Relaxed structures: GaNi on amorphous ZrO2

The learned potential PET-MAD made the oxide and the electrode by melting and quenching. DFT then relaxed the atoms toward forces of 0.1 eV/Å.

A periodic stack of oxide and electrode (Ga41Ni40O84Zr42), relaxed in r2SCAN:
207
Lattice="10.5 0 0 0 10.5 0 0 0 25.4012" pbc="T T T"
Zr 1.786 8.363 0.043
Zr 1.765 2.611 0.061
Zr 9.52 0.509 0.289
O 0.22 9.428 0.346
Zr 7.357 3.089 0.436
Zr 9.634 5.732 0.554
O 3.268 4.133 0.886
O 3.486 6.709 0.926
O 0.842 6.713 0.981
O 5.624 9.787 1.005
O 0.68 4.11 1.195
O 3.218 1.566 1.252
O 6.114 7.193 1.254
O 5.859 1.826 1.382
O 2.908 9.343 1.396
O 0.556 1.529 1.521
O 5.832 4.468 1.455
O 8.313 9.52 1.544
O 8.523 4.385 1.7
O 8.43 1.675 1.811
Zr 2.123 5.503 2.094
O 8.903 6.859 2.097
Zr 4.421 3.076 2.238
Zr 4.434 8.161 2.241
Zr 6.918 0.196 2.48
Zr 2.082 0.447 2.701
Zr 7.113 5.947 2.708
Zr 10.093 2.921 2.87
Zr 9.321 8.518 3.251
O 0.666 9.49 3.274
O 2.763 7.15 3.373
O 3.374 4.456 3.535
O 0.434 4.727 3.648
O 5.317 6.796 3.635
O 5.654 9.328 3.561
O 3.743 1.791 3.705
O 3.162 9.766 3.93
O 1.201 1.917 3.975
O 6.214 1.345 4.118
O 6.79 4.484 4.077
O 8.209 10.008 4.103
O 7.798 7.322 4.191
O 9.238 2.217 4.607
O 10.478 7.433 4.716
Zr 1.766 8.441 4.9
Zr 4.601 0.252 5.022
Zr 4.029 6.128 5.119
Zr 6.357 8.18 5.23
Zr 2.996 3.093 5.255
Zr 7.675 1.111 5.579
Zr 0.245 5.464 5.552
O 4.163 8.264 5.734
O 2.124 6.425 5.775
O 4.402 4.307 5.939
O 1.342 10.218 5.898
Zr 0.357 1.478 5.955
Zr 6.946 4.585 6.012
O 8.87 5.063 6.016
O 1.184 3.532 6.068
O 6.265 10.079 6.107
O 3.56 1.459 6.244
O 5.94 6.411 6.155
O 9.247 0.527 6.721
O 7.032 2.666 6.662
Ni 2.475 0.211 7.534
Ga 3.898 8.527 7.738
Ga 9.472 0.528 8.669
Ga 1.21 9.143 8.723
Ni 10.496 6.968 8.787
Ga 9.189 4.987 8.877
Ga 1.254 1.855 9.006
Ga 7.322 2.387 9.035
Ga 1.377 5.105 9.122
Ga 3.794 1.579 9.165
Ni 2.553 7.213 9.215
Ni 7.993 7.069 9.417
Ni 9.634 2.714 9.514
Ga 6.397 5.43 9.548
Ga 6.999 9.22 9.485
Ni 5.117 7.558 9.637
Ni 3.737 9.782 9.6
Ni 9.504 8.942 9.654
Ga 3.966 5.383 9.819
Ni 5.858 0.715 9.866
Ni 5.309 3.34 9.988
Ni 2.657 3.418 10.168
Ni 8.265 0.513 10.727
Ni 7.868 4.017 10.815
Ga 0.727 7.534 10.976
Ni 0.169 4.325 11.068
Ga 9.007 6.142 11.309
Ga 3.343 7.993 11.329
Ga 0.067 10.285 11.325
Ni 1.225 1.972 11.549
Ni 4.239 1.678 11.556
Ni 2.234 5.604 11.573
Ga 6.64 7.516 11.562
Ni 5.139 9.582 11.572
Ga 6.605 2.054 11.693
Ga 2.682 0 11.805
Ga 9.359 2.417 11.899
Ga 3.894 3.966 12.231
Ni 9.079 8.372 12.152
Ni 4.705 6.279 12.314
Ga 7.231 9.83 12.598
Ga 6.563 4.656 12.772
Ni 1.459 8.753 12.934
Ni 9.073 4.589 13.04
Ni 0.274 6.352 13.015
Ni 9.216 0.383 13.223
Ga 1.114 3.975 13.297
Ni 2.867 2.252 13.514
Ga 4.852 0.371 13.585
Ni 5.419 2.663 13.686
Ga 2.645 6.559 13.714
Ni 3.906 8.644 13.7
Ga 1.031 0.826 13.958
Ga 8.591 6.761 14.132
Ni 9.868 2.556 14.243
Ga 5.827 7.09 14.202
Ga 10.046 8.954 14.308
Ga 7.485 1.624 14.382
Ni 4.475 4.768 14.52
Ga 8.1 4.21 15.069
Ni 3.064 0.306 15.207
Ni 0.685 7.01 15.287
Ni 10.442 4.707 15.394
Ga 2.278 8.618 15.575
Ni 9.329 0.693 15.729
Ga 3.929 2.608 15.729
Ni 3.992 6.869 15.697
Ni 5.651 0.858 15.846
Ni 1.583 2.6 15.761
Ni 6.178 3.271 15.935
Ga 2.285 5.014 15.878
Ga 5.024 9.09 15.894
Ni 7.245 7.463 16.049
Ga 7.505 9.785 16.275
Ga 5.947 5.49 16.47
Ni 9.644 8.822 16.524
Ga 0.91 0.078 16.62
Ga 9.9 2.808 16.729
Ga 9.36 6.478 16.851
Ga 7.524 1.842 17.196
Ni 8.098 4.413 17.406
O 1.802 0.483 18.266
Zr 2.05 2.533 18.446
O 2.065 4.678 18.918
O 10.005 6.918 18.855
O 2.998 7.974 19.003
O 7.529 1.333 19.133
O 0.1 2.828 19.091
O 4.758 5.144 19.315
O 8.621 4.513 19.364
O 3.663 1.759 19.475
Zr 0.163 5.079 19.506
O 6.842 7.25 19.466
Zr 2.979 9.862 19.512
O 5.132 9.933 19.529
Zr 6.668 5.306 19.646
Zr 3.27 6.234 19.967
Zr 5.593 1.421 20.137
Zr 8.696 2.579 20.178
Zr 10.218 8.189 20.437
O 1.073 9.672 20.434
O 6.632 3.244 20.465
Zr 6.306 8.68 20.623
O 8.437 9.103 20.556
O 1.264 6.649 20.704
O 4.579 7.594 21.3
O 0.133 4.248 21.426
O 6.645 0.255 21.504
O 3.237 9.923 21.627
O 9.567 1.277 21.711
O 2.835 5.049 21.711
O 6.723 5.508 21.799
O 1.612 1.982 21.901
O 4.829 2.371 21.884
O 9.637 6.76 21.871
O 8.326 3.338 22.275
Zr 1.37 0.023 22.404
Zr 8.417 10.137 22.372
Zr 3.11 3.205 22.48
Zr 6.33 3.604 22.645
Zr 1.018 5.8 22.596
O 10.266 9.281 22.601
O 7.278 8.262 22.769
Zr 10.171 2.87 23.008
Zr 3.906 8.447 23.008
Zr 8.109 6.315 23.069
O 2.239 7.164 23.64
O 4.563 4.404 23.665
O 1.478 3.887 23.806
O 9.867 5.299 23.946
O 5.224 9.805 23.885
O 2.475 9.673 24.016
O 0.564 1.273 24.231
O 3.313 1.975 24.198
O 5.254 7.276 24.22
O 6.227 2.162 24.303
O 8.06 10.267 24.427
O 7.05 4.753 24.465
O 9.037 2.547 24.829
Zr 4.815 0.891 25.017
O 8.304 7.148 24.95
Zr 6.798 8.582 25.013
Zr 4.945 5.552 25.23

A periodic stack of oxide and electrode (Ga41Ni40O84Zr42), relaxed in r2SCAN:
207
Lattice="10.5 0 0 0 10.5 0 0 0 26.0433" pbc="T T T"
Zr 6.668 8.127 0.044
Zr 7.992 1.469 0.347
Zr 4.083 10.227 0.275
Zr 3.745 3.122 0.491
O 0.325 4.995 0.64
O 7.171 10.129 0.815
O 7.402 3.439 0.916
O 1.875 2.351 1.063
O 5.953 6.321 1.074
Zr 9.878 6.607 1.089
O 4.912 8.619 1.214
O 9.783 2.431 1.284
O 2.295 10.053 1.318
O 4.711 1.317 1.6
O 8.128 7.917 1.591
O 2.351 7.228 1.721
O 3.989 4.562 1.937
O 10.409 10.229 1.891
Zr 4.252 6.92 2.218
O 7.842 1.281 2.538
O 8.773 5.351 2.47
Zr 8.463 9.634 2.499
Zr 0.859 1.596 2.627
Zr 8.315 3.353 2.796
Zr 1.596 8.694 2.898
O 10.306 7.482 3.025
Zr 5.777 0.951 3.38
O 3.603 8.427 3.585
O 6.714 9.66 3.637
O 2.448 2.622 3.733
O 6.217 3.027 3.663
O 10.104 2.761 3.831
Zr 3.857 4.179 3.929
O 1.458 0.128 4.032
O 5.157 6.005 4.039
Zr 9.023 6.287 4.24
O 2.543 5.516 4.365
O 9.244 9.676 4.499
O 4.205 0.483 4.622
O 8.212 4.27 4.756
O 1.482 8.237 5.084
O 7.633 7.351 5.247
O 6.765 1.08 5.427
O 10.426 5.526 5.406
Zr 2.666 1.733 5.549
Zr 3.643 9.144 5.477
O 4.409 3.035 5.6
Zr 7.475 9.669 5.648
Zr 6.636 3.128 5.725
Zr 10.149 3.376 5.81
Zr 5.699 6.703 5.815
Zr 0.321 9.972 5.912
O 0.496 1.507 6.049
Zr 1.778 6.356 6.008
O 5.615 8.82 6.107
O 3.694 7.117 6.299
O 1.765 3.673 6.37
O 2.466 10.394 6.526
O 6.185 4.964 6.673
O 8.46 2.751 6.778
O 8.968 9.859 7.041
Ga 0.559 8.114 8.141
Ga 1.689 4.024 8.269
Ga 8.517 2.228 8.627
Ga 6.514 4.678 8.645
Ni 0.531 5.902 8.807
Ga 9.014 9.757 9.082
Ga 8.7 5.846 9.283
Ga 5.774 2.393 9.505
Ni 10.189 3.62 9.551
Ga 5.788 8.906 9.561
Ni 7.283 0.597 9.851
Ni 6.436 6.605 9.965
Ga 1.579 2.13 10.07
Ga 0.896 9.909 10.188
Ga 1.861 7.12 10.28
Ni 10.004 7.811 10.29
Ga 3.451 9.209 10.345
Ni 9.805 1.27 10.464
Ga 4.676 4.729 10.52
Ni 2.244 4.544 10.576
Ni 5.123 0.377 10.876
Ni 3.784 2.539 10.875
Ni 7.658 8.762 10.86
Ni 4.037 6.962 10.987
Ga 8.321 3.143 11.11
Ga 0.023 5.417 11.202
Ni 2.664 0.515 11.542
Ni 8.37 6.58 11.621
Ni 6.82 4.855 11.722
Ni 6.028 2.492 11.934
Ni 9.643 9.631 11.943
Ni 0.43 3.159 11.981
Ga 7.248 0.292 12.226
Ga 5.995 7.423 12.168
Ni 1.699 8.815 12.278
Ga 0.617 0.86 12.661
Ni 4.206 9.169 12.731
Ni 10.466 7.202 12.791
Ga 2.799 3.69 12.88
Ga 2.625 6.544 12.865
Ni 9.07 4.593 12.954
Ni 4.771 5.238 12.951
Ga 4.339 1.15 13.127
Ni 8.928 1.854 13.054
Ga 8.267 8.191 13.272
Ni 0.905 5.075 13.604
Ga 7.043 3.68 13.788
Ni 7.134 6.124 13.877
Ni 2.381 0.117 14.102
Ga 0.188 9.115 14.23
Ni 6.462 1.415 14.344
Ni 4.976 7.295 14.335
Ni 8.383 10.238 14.328
Ga 0.136 3.037 14.372
Ni 4.71 3.197 14.372
Ga 2.946 8.444 14.626
Ga 5.809 9.598 14.701
Ga 9.295 6.018 14.878
Ni 3.114 5.418 15.031
Ni 0.107 0.793 15.051
Ni 1 6.961 15.166
Ga 8.546 1.876 15.46
Ni 7.561 8.087 15.518
Ga 5.394 5.201 15.599
Ni 4.303 0.935 15.693
Ga 3.125 3.184 16.059
Ni 6.884 3.435 16.156
Ga 1.019 4.76 16.156
Ga 2.076 0.953 16.419
Ni 1.408 9.161 16.385
Ni 7.478 5.91 16.464
Ga 9.788 7.948 16.659
Ga 5.629 7.557 16.781
Ga 8.081 9.953 16.759
Ni 0.211 2.611 16.87
Ga 2.615 7.051 16.912
Ga 6.119 1.375 16.966
Ga 8.932 4.166 17.104
Ga 3.783 9.533 17.265
Ga 10.44 0.222 17.564
Ni 8.388 1.646 17.775
O 2.376 6.451 18.805
O 3.891 9.308 19.336
O 1.645 3.436 19.535
O 5.034 3.412 19.463
O 9.753 6.381 19.51
O 8.467 2.122 19.736
O 7.662 8.58 19.707
Zr 0.864 5.311 19.785
O 10.212 0.006 19.916
Zr 7.959 10.467 20
Zr 0.03 2.208 20.095
O 6.122 0.841 20.206
Zr 3.521 7.445 20.178
Zr 6.755 3.218 20.415
Zr 3.524 3.707 20.732
Zr 4.324 0.173 20.818
O 4.674 6 20.845
Zr 8.359 6.996 20.778
O 3.089 1.696 20.852
O 10.048 3.959 20.994
O 7.401 5.067 21.03
O 2.128 5.344 21.344
O 1.992 8.109 21.295
Zr 0.561 9.655 21.562
O 9.685 8.235 21.768
O 4.556 8.826 21.926
O 0.065 1.351 22.025
O 5.336 3.639 21.987
O 6.771 7.565 22.141
O 7.95 10.353 22.113
O 7.727 2.498 22.305
O 2.426 10.252 22.367
O 5.023 0.834 22.735
Zr 5.813 5.889 22.651
O 2.944 3.352 22.791
Zr 9 4.153 22.833
O 9.036 6.143 22.752
Zr 6.354 9.396 23.101
Zr 2.941 8.317 23.304
Zr 2.709 1.454 23.419
O 3.818 6.445 23.361
Zr 9.124 0.917 23.523
Zr 2.144 5.181 23.51
Zr 5.947 2.518 23.631
O 10.49 9.676 23.613
O 7.086 4.476 23.748
O 1.297 7.119 23.707
O 0.322 4.396 23.814
Zr 9.636 7.684 23.918
O 7.881 8.719 24.37
O 7.109 1.111 24.514
O 9.157 2.764 24.582
O 6.058 6.661 24.604
O 1.157 1.433 24.667
O 5.265 9.296 24.793
O 2.612 9.525 24.912
O 3.955 1.491 25.062
O 5.295 3.677 25.274
O 2.49 4.102 25.279
O 9.424 0.377 25.522
O 8.546 6.295 25.573
Zr 0.467 3.301 25.695
Zr 6.822 5.079 25.762
Zr 0.754 10.036 25.814
O 0.011 8.155 25.873

A periodic stack of oxide and electrode (Ga41Ni40O84Zr42), relaxed in r2SCAN:
207
Lattice="10.5 0 0 0 10.5 0 0 0 25.3228" pbc="T T T"
O 8.479 4.16 0.032
Zr 7.793 9.196 0.023
O 3.449 3.058 0.077
Zr 1.178 5.418 0.119
Zr 6.112 6.074 0.081
Zr 7.399 2.343 0.226
Zr 3.266 8.342 0.169
O 0.014 0.823 0.338
Zr 1.571 2.148 0.632
O 5.51 1.569 0.722
O 4.372 6.65 0.781
O 7.928 0.503 0.96
O 6.148 4.14 1.056
O 1.953 6.992 1.321
O 6.253 8.834 1.333
O 7.601 6.479 1.448
O 1.294 3.959 1.524
O 10.16 5.945 1.57
O 3.118 1.117 1.769
Zr 4.523 3.249 1.801
O 8.975 8.876 1.805
Zr 5.103 10.459 2.033
Zr 8.55 4.713 2.131
Zr 9.563 0.496 2.249
O 8.372 2.57 2.2
O 3.615 8.976 2.301
Zr 0.187 7.659 2.551
O 0.753 1.745 2.683
O 0.71 9.664 2.726
O 3.408 4.687 2.814
Zr 3.584 6.768 2.934
Zr 7.23 7.973 2.979
O 5.223 1.937 3.163
O 5.666 6.659 3.164
Zr 2.212 0.343 3.483
O 6.476 9.887 3.544
Zr 1.403 3.732 3.637
O 9.837 3.987 3.716
O 7.245 4.465 3.793
O 1.671 7.206 3.882
O 9.105 7.284 3.892
O 9.055 0.738 4.189
O 2.691 2.304 4.262
Zr 8.336 2.703 4.497
O 3.921 0.005 4.704
Zr 5.96 5.726 5.023
O 3.944 6.579 4.961
Zr 4.632 2.258 5.132
O 6.857 7.894 5.122
O 1.596 4.738 5.28
O 1.35 0.056 5.448
O 6.65 1.572 5.438
O 5.021 4.089 5.544
Zr 6.701 10.015 5.57
Zr 2.018 6.565 5.844
Zr 8.774 7.336 5.99
O 9.479 2.35 6.127
O 7.715 5.604 6.152
Zr 10.099 0.518 6.31
O 8.607 9.557 6.303
O 0.169 7.236 6.353
Zr 3.144 10.197 6.611
O 3.811 1.677 6.909
O 2.831 8.23 6.961
O 5.33 9.807 7.018
Ni 7.271 5.515 7.975
Ga 2.546 4.952 8.327
Ga 3.243 2.063 8.631
Ni 1.173 0.4 8.77
Ga 5.045 6.092 8.774
Ga 2.984 8.275 8.856
Ga 9.37 5.112 9.037
Ga 7.756 7.561 8.997
Ga 5.447 9.66 8.964
Ga 10.467 2.34 9.208
Ga 6.125 3.727 9.288
Ga 9.819 9.551 9.335
Ga 0.839 6.551 9.48
Ga 6.906 1.252 9.76
Ni 3.296 10.414 9.832
Ni 8.366 3.221 10.11
Ni 3.863 4.091 10.058
Ni 7.62 9.544 10.238
Ni 7.327 5.612 10.421
Ni 3.067 6.472 10.352
Ni 5.709 7.748 10.437
Ni 4.819 1.951 10.52
Ni 1.295 8.715 10.465
Ni 2.179 2.281 10.606
Ni 9.58 7.468 10.663
Ga 1.623 4.504 11.04
Ga 0.927 0.466 11.227
Ga 8.733 0.966 11.426
Ni 5.433 10.128 11.358
Ga 5.129 5.615 11.452
Ga 3.496 8.507 11.527
Ni 10.347 2.751 11.607
Ga 9.297 4.954 11.746
Ga 6.777 3.228 11.983
Ga 7.658 7.517 11.955
Ga 3.49 0.787 12.193
Ni 1.178 6.95 12.236
Ga 3.998 3.302 12.518
Ga 9.962 8.786 12.623
Ni 3.094 5.506 12.692
Ni 7.582 9.774 12.776
Ni 7.099 5.429 12.891
Ni 1.808 9.501 12.901
Ni 5.86 1.31 13.108
Ni 1.716 2.289 13.062
Ga 5.554 8.469 13.079
Ni 0.705 4.67 13.19
Ni 10.277 0.557 13.316
Ni 9.452 6.516 13.537
Ni 3.169 7.646 13.758
Ga 9.954 2.957 14.043
Ni 4.051 9.986 14.048
Ga 8.099 1.124 14.103
Ga 4.975 5.988 14.118
Ni 5.832 3.773 14.231
Ni 3.813 1.999 14.524
Ni 7.326 7.405 14.478
Ni 0.737 8.121 14.546
Ga 1.879 0.526 14.837
Ga 1.73 6.027 14.825
Ga 8.007 4.934 15.028
Ni 9.031 9.356 14.954
Ga 1.845 3.284 15.231
Ga 6.655 9.59 15.234
Ni 4.977 7.991 15.436
Ga 6.008 1.839 15.541
Ni 10.245 1.151 15.727
Ni 10.34 4.872 15.726
Ni 8.345 2.767 15.823
Ni 2.658 8.904 15.79
Ga 9.379 7.139 15.879
Ga 4.201 3.962 16.071
Ga 4.305 0.001 16.32
Ga 6.275 6.279 16.478
Ga 0.45 9.55 16.498
Ga 8.353 0.409 16.726
Ga 3.417 6.885 16.789
Ni 6.411 3.933 16.852
Ni 2.134 4.879 16.96
Ni 0.98 7.262 16.995
Ga 10.38 2.993 17.164
O 7.443 0.241 18.378
Zr 5.728 1.454 18.368
O 7.021 3.059 18.464
O 4.514 6.728 18.575
O 2.365 4.718 18.874
O 0.76 7.354 19.019
O 10.16 3.102 19.133
Zr 4.33 4.708 19.091
O 4.266 2.618 19.221
Zr 0.53 5.397 19.34
O 7.051 8.136 19.34
O 10.216 10.2 19.415
O 4.828 10.44 19.529
Zr 4.946 8.402 19.613
O 8.912 5.364 19.717
Zr 8.159 3.435 20.002
Zr 8.287 9.78 19.972
O 2.122 0.182 20.228
Zr 1.099 8.911 20.349
O 6.317 4.916 20.357
Zr 0.354 1.49 20.532
O 3.088 8.132 20.479
Zr 7.534 6.584 20.643
O 8.62 1.408 20.688
O 2.059 2.569 20.839
Zr 3.75 1.343 20.863
O 9.209 8.093 20.946
O 5.908 2.066 21.063
O 3.873 5.043 21.255
O 1.234 5.48 21.272
O 5.569 7.592 21.402
O 7.051 9.9 21.566
O 10.403 3.186 21.945
O 0.216 0.083 22.025
O 7.712 3.539 22.049
Zr 3.025 6.777 22.089
Zr 5.527 3.953 22.207
O 1.194 7.948 22.191
Zr 7.31 1.319 22.419
O 8.411 6.014 22.387
O 4.43 0.191 22.512
Zr 1.871 3.854 22.452
O 3.758 2.79 22.619
Zr 9.841 7.401 22.831
Zr 5.606 9.02 22.986
Zr 9.23 4.045 23.422
O 3.907 7.921 23.52
O 5.79 5.224 23.642
O 6.055 2.462 23.743
O 2.425 5.576 23.694
O 8.65 2.015 23.897
O 9.381 8.937 24.024
Zr 0.585 10.332 23.986
O 6.809 10.429 23.994
O 10.233 5.882 24.098
O 2.18 1.078 24.194
O 6.707 7.785 24.248
Zr 4.279 1.409 24.297
O 0.822 3.542 24.331
O 1.491 8.809 24.8
O 4.379 9.988 25.187

A periodic stack of oxide and electrode (Ga41Ni40O84Zr42), relaxed in r2SCAN:
207
Lattice="10.5 0 0 0 10.5 0 0 0 26.553" pbc="T T T"
O 4.538 2.008 0.104
Zr 3.641 6.828 0.449
Zr 6.86 5.165 0.487
Zr 8.659 8.602 0.477
O 2.52 0.048 0.551
Zr 9.765 3.59 0.61
O 4.78 8.578 0.679
O 8.489 1.748 0.826
O 1.006 2.288 0.802
O 1.909 7.742 1.007
O 0.603 4.849 1.176
O 10.41 9.996 1.216
Zr 6.426 1.763 1.268
O 7.223 7.291 1.266
O 5.059 5.709 1.352
O 3.026 3.566 1.745
O 9.755 7.409 1.667
O 6.168 3.644 1.905
O 8.369 4.868 1.981
O 7.817 9.712 1.966
O 5.164 0.402 2.106
Zr 1.871 9.423 2.223
Zr 0.989 6.326 2.467
Zr 5.883 8.885 2.451
Zr 9.321 0.737 2.636
O 3.174 6.373 2.71
O 9.806 2.777 2.756
Zr 1.483 2.749 2.981
Zr 4.277 4.541 2.99
O 7.377 1.595 3.248
Zr 8.331 6.793 3.156
O 1.021 0.615 3.254
O 3.818 9.114 3.295
Zr 7.677 3.646 3.59
O 1.561 4.606 3.715
O 6.296 7.375 3.715
O 1.426 8.152 3.663
O 3.525 2.433 3.886
O 10.158 6.283 3.983
Zr 4.308 0.583 4.297
O 5.766 3.947 4.293
O 6.207 9.924 4.421
O 9.288 0.455 4.661
O 7.912 5.351 4.679
Zr 3.23 7.314 4.702
O 8.58 8.131 4.677
O 3.763 5.245 4.952
O 0.936 2.545 5.144
O 2.74 0.075 5.35
Zr 0.812 0.512 5.496
Zr 7.406 0.895 5.479
O 8.043 2.906 5.517
O 5.422 1.606 5.713
Zr 6.67 8.15 5.702
Zr 1.491 4.506 5.786
O 1.669 6.644 5.839
Zr 10.107 7.279 5.843
O 4.706 7.892 5.896
Zr 4.706 3.578 6.032
O 0.275 9.13 6.199
O 10.127 5.12 6.549
Zr 8.126 4.666 6.675
O 7.311 9.8 6.786
O 2.895 3.654 6.862
O 7.953 6.85 6.882
O 6.054 4.434 7.216
Ni 0.617 9.54 7.987
Ga 7.9 2.161 8.675
Ga 7.207 9.938 8.739
Ga 10.265 1.081 8.768
Ga 7.942 7.057 8.951
Ga 2.27 0.262 9.169
Ga 5.737 3.889 9.214
Ga 0.073 7.621 9.353
Ga 4.675 9.671 9.395
Ni 5.786 1.368 9.508
Ga 3.604 2.455 9.495
Ga 8.248 4.766 9.813
Ga 2.083 6.24 9.951
Ni 9.752 2.967 10.13
Ni 2.574 8.532 10.057
Ga 1.459 3.741 10.282
Ni 0.207 9.782 10.335
Ni 8.506 0.475 10.416
Ni 3.772 4.619 10.431
Ni 6.629 8.296 10.404
Ga 4.468 6.993 10.535
Ni 10.363 5.513 10.673
Ni 7.282 2.748 10.947
Ni 6.179 5.429 10.933
Ni 3.766 0.836 11.169
Ni 1.043 1.459 11.175
Ga 8.856 8.697 11.444
Ni 4.594 9.12 11.693
Ga 6.229 0.588 11.751
Ni 5.112 2.874 11.822
Ni 0.643 7.758 11.833
Ga 2.084 9.869 11.928
Ga 9.213 1.883 12.188
Ni 2.757 2.986 12.237
Ni 8.606 4.33 12.177
Ni 1.838 5.523 12.247
Ni 7.787 6.698 12.234
Ni 0.402 3.558 12.582
Ni 4.147 5.005 12.734
Ni 2.912 7.723 12.683
Ni 10.261 10.254 12.684
Ni 5.417 7.021 12.833
Ni 6.833 8.978 12.776
Ga 10.024 6.016 13.044
Ga 6.433 4.543 13.115
Ga 4.082 1.311 13.474
Ni 7.044 2.235 13.484
Ga 1.188 1.518 13.705
Ga 8.047 0.091 13.892
Ni 9.171 8.244 13.995
Ga 4.686 9.128 14.045
Ga 2.248 4.239 14.19
Ga 1.061 8.954 14.173
Ga 9.295 3.418 14.336
Ni 8.172 5.559 14.52
Ga 3.669 6.562 14.545
Ni 1.306 6.653 14.485
Ni 4.763 3.28 14.596
Ga 6.961 7.568 14.661
Ni 5.678 5.566 15.171
Ga 6.007 1.208 15.555
Ni 3.983 0.202 15.68
Ni 8.273 1.696 15.729
Ga 9.629 10.214 15.738
Ga 6.809 3.594 15.85
Ni 1.553 0.386 15.879
Ga 9.998 6.107 16.043
Ga 2.886 2.379 16.145
Ni 1.082 4.264 16.221
Ni 3.52 4.715 16.216
Ga 2.789 8.759 16.24
Ga 0.028 2.173 16.5
Ni 9.021 4.043 16.544
Ni 0.341 8.261 16.465
Ga 7.435 5.893 16.937
Ga 1.966 6.393 16.967
Ga 5.454 9.37 17.011
Ga 4.685 6.624 17.103
Ga 8.672 8.282 17.514
Ga 0.874 9.977 17.899
Ni 6.502 7.703 18.207
O 0.894 0.069 19.687
O 0.567 3.91 19.907
O 4.009 9.068 19.856
O 3.141 2.099 20.103
O 7.677 4.865 20.072
O 1.708 7.2 20.167
O 5.812 7.169 20.262
Zr 2.462 3.861 20.439
O 3.986 5.266 20.367
Zr 2.995 0.153 20.518
O 7.644 10.384 20.698
O 8.549 2.207 20.828
Zr 9.338 4.118 20.823
Zr 3.57 7.271 20.836
Zr 9.754 0.5 20.943
Zr 6.083 9.129 20.856
Zr 6.072 5.272 21.072
O 5.124 0.427 21.36
O 9.882 5.921 21.705
Zr 0.505 7.511 21.712
O 9.841 9.165 21.807
Zr 6.823 1.513 21.866
O 5.978 3.403 21.872
O 2.226 9.525 21.944
O 0.51 1.534 22.069
O 2.211 3.931 22.418
O 4.635 8.234 22.417
O 7.13 8.447 22.599
O 2.263 6.987 22.708
O 9.356 3.722 22.93
O 4.772 5.639 22.923
O 7.242 5.639 23.062
O 8.376 0.572 23.168
Zr 0.695 2.874 23.523
Zr 2.901 8.904 23.747
Zr 8.759 9.053 23.664
O 6.459 1.982 23.832
O 10.061 7.459 23.774
Zr 5.95 7.226 23.857
Zr 5.879 3.959 24.03
Zr 2.876 5.402 23.998
Zr 9.36 5.556 23.95
O 0.806 4.86 24.32
O 3.992 3.677 24.506
O 4.292 10.047 24.513
O 1.332 9.653 24.728
O 1.899 1.946 24.916
O 3.757 7.284 24.873
Zr 7.947 1.428 25.129
O 7.637 7.987 25.106
O 9.883 2.273 25.245
O 5.922 5.709 25.329
O 9.191 10.104 25.488
O 6.947 3.276 25.915
O 8.832 5.09 25.862
Zr 0.679 0.52 26.01
O 2.824 5.188 26.073
O 6.547 0.371 26.214
Zr 2.905 3.099 26.343
Zr 4.457 10.466 26.391
